Relaxed structures: GaSb/In0.625Al0.375As0.3125Sb0.6875 on GaSb(001)

Each layer is strained to the substrate's lattice, and an alloy is one quasirandom cell.

A superlattice of the two layers (Al9As6Ga24In15Sb42), relaxed in r2SCAN:
96
Lattice="8.6394 0 0 0 8.6394 0 0 0 37.4707" pbc="T T T"
Ga 8.638 4.24 0.749
Ga 8.634 0.085 0.753
Ga 4.324 0.012 0.871
Ga 4.32 4.304 0.903
Sb 2.13 0.021 2.331
Sb 6.508 0.022 2.34
Sb 2.122 4.301 2.342
Sb 6.516 4.301 2.345
Ga 2.128 6.484 3.838
Ga 6.511 6.483 3.842
Ga 2.144 2.158 3.878
Ga 6.495 2.159 3.882
Sb 4.319 6.48 5.338
Sb 0.001 2.158 5.411
Sb 4.319 2.161 5.378
Sb 0.001 6.482 5.398
Ga 0.001 4.322 6.917
Ga 4.319 4.328 6.887
Ga 0 8.637 6.92
Ga 4.32 8.632 6.885
Sb 2.167 4.323 8.424
Sb 6.473 4.323 8.425
Sb 2.166 8.637 8.422
Sb 6.474 8.637 8.422
Ga 2.161 2.158 9.943
Ga 6.48 2.158 9.944
Ga 2.161 6.482 9.945
Ga 6.479 6.482 9.946
Sb 0.002 2.16 11.474
Sb 4.319 2.152 11.46
Sb 0.002 6.481 11.466
Sb 4.319 6.487 11.459
Ga 0.001 4.327 12.997
Ga 4.32 4.321 12.957
Ga 0.003 8.634 12.998
Ga 4.318 8.638 12.991
Sb 2.182 4.327 14.496
Sb 6.459 4.326 14.492
Sb 2.166 8.633 14.52
Sb 6.475 8.632 14.51
Ga 2.176 2.171 16.014
Ga 6.467 2.165 16.005
Ga 2.191 6.47 16.044
Ga 6.451 6.473 16.034
Sb 8.636 2.216 17.491
Sb 8.636 6.417 17.508
Sb 4.327 2.157 17.555
Sb 4.327 6.488 17.628
Al 4.338 4.286 19.132
Al 8.624 4.309 19.087
In 0.001 0 19.17
Al 4.322 0.04 19.159
Sb 2.14 4.269 20.602
Sb 6.503 4.272 20.664
Sb 2.251 0.051 20.789
Sb 6.392 0.053 20.793
In 2.192 6.41 22.345
In 6.449 6.444 22.39
In 2.102 2.238 22.514
In 6.551 2.205 22.559
Sb 0.021 6.481 24.046
As 0.028 2.201 24.133
Sb 4.3 6.332 24.123
Sb 4.305 2.289 24.212
In 0.096 0.08 25.69
In 4.228 8.597 25.701
In 0.009 4.286 25.759
Al 4.313 4.351 25.846
As 2.265 4.391 27.224
As 6.375 4.383 27.213
As 2.169 8.57 27.32
Sb 6.477 8.577 27.315
Al 2.2 6.45 28.626
In 2.266 2.188 28.738
Al 6.442 6.335 28.715
In 6.354 2.281 28.817
Sb 0.025 6.334 30.149
Sb 0.014 2.262 30.346
Sb 4.296 6.462 30.298
As 4.288 2.18 30.438
Al 4.315 0.099 31.781
Al 4.292 4.226 31.821
In 8.631 8.56 31.82
Al 0.029 4.36 31.898
Sb 2.245 0.029 33.425
Sb 6.381 0.029 33.426
Sb 2.174 4.296 33.414
Sb 6.468 4.296 33.356
In 2.211 6.479 35.107
In 6.426 6.46 35.086
In 2.071 2.166 35.206
In 6.566 2.184 35.185
Sb 4.324 2.172 36.843
As 8.632 2.161 36.827
Sb 8.632 6.485 36.772
Sb 4.325 6.464 36.885
